Relaxed crystal structures

BN (Pm), relaxed in HSE06:
{"group": "Pm", "cell": {"a": 4.367, "b": 2.495, "c": 38.755, "beta": 102.34}, "sites": [["N", "1b", 0, 0.5, 0], ["B", "1a", 0.1878, 0, 0.0181], ["N", "1a", 0.5149, 0, 0.0085], ["B", "1b", 0.6681, 0.5, 0.0069], ["N", "1a", 0.1985, 0, 0.057], ["B", "1b", 0.2083, 0.5, 0.0757], ["N", "1b", 0.2195, 0.5, 0.1132], ["B", "1a", 0.2208, 0, 0.1318], ["N", "1a", 0.2208, 0, 0.169], ["B", "1b", 0.217, 0.5, 0.1874], ["N", "1b", 0.2076, 0.5, 0.2245], ["B", "1a", 0.2, 0, 0.2428], ["N", "1a", 0.1839, 0, 0.2796], ["B", "1b", 0.1739, 0.5, 0.2979], ["N", "1b", 0.1533, 0.5, 0.3346], ["B", "1a", 0.1417, 0, 0.3527], ["N", "1a", 0.1181, 0, 0.3894], ["B", "1b", 0.1056, 0.5, 0.4075], ["N", "1b", 0.0807, 0.5, 0.4441], ["B", "1a", 0.0678, 0, 0.4622], ["N", "1a", 0.0423, 0, 0.4988], ["B", "1b", 0.0295, 0.5, 0.5169], ["N", "1b", 0.0044, 0.5, 0.5535], ["B", "1a", -0.0078, 0, 0.5717], ["N", "1a", -0.0314, 0, 0.6083], ["B", "1b", -0.0423, 0.5, 0.6265], ["N", "1b", -0.0628, 0.5, 0.6632], ["B", "1a", -0.0715, 0, 0.6815], ["N", "1a", -0.0869, 0, 0.7184], ["B", "1b", -0.0922, 0.5, 0.7367], ["N", "1b", -0.1002, 0.5, 0.7738], ["B", "1a", -0.1011, 0, 0.7923], ["N", "1a", -0.0997, 0, 0.8296], ["B", "1b", -0.0953, 0.5, 0.8482], ["N", "1b", -0.0829, 0.5, 0.8858], ["B", "1a", -0.0725, 0, 0.9045], ["N", "1a", -0.0476, 0, 0.9423], ["B", "1b", -0.0283, 0.5, 0.9612]]}

BN (Pm), no spin, relaxed in HSE06:
{"group": "Pm", "cell": {"a": 4.367, "b": 2.494, "c": 8.659, "beta": 92.2}, "sites": [["N", "1b", 0, 0.5, 0], ["B", "1a", 0.1596, 0, 0.0772], ["N", "1a", 0.5019, 0, 0.0376], ["B", "1b", 0.6576, 0.5, 0.0295], ["N", "1a", 0.113, 0, 0.2497], ["B", "1b", 0.1004, 0.5, 0.3304], ["N", "1b", 0.0718, 0.5, 0.4981], ["B", "1a", 0.0598, 0, 0.5788], ["N", "1a", 0.037, 0, 0.7469], ["B", "1b", 0.0292, 0.5, 0.828]]}
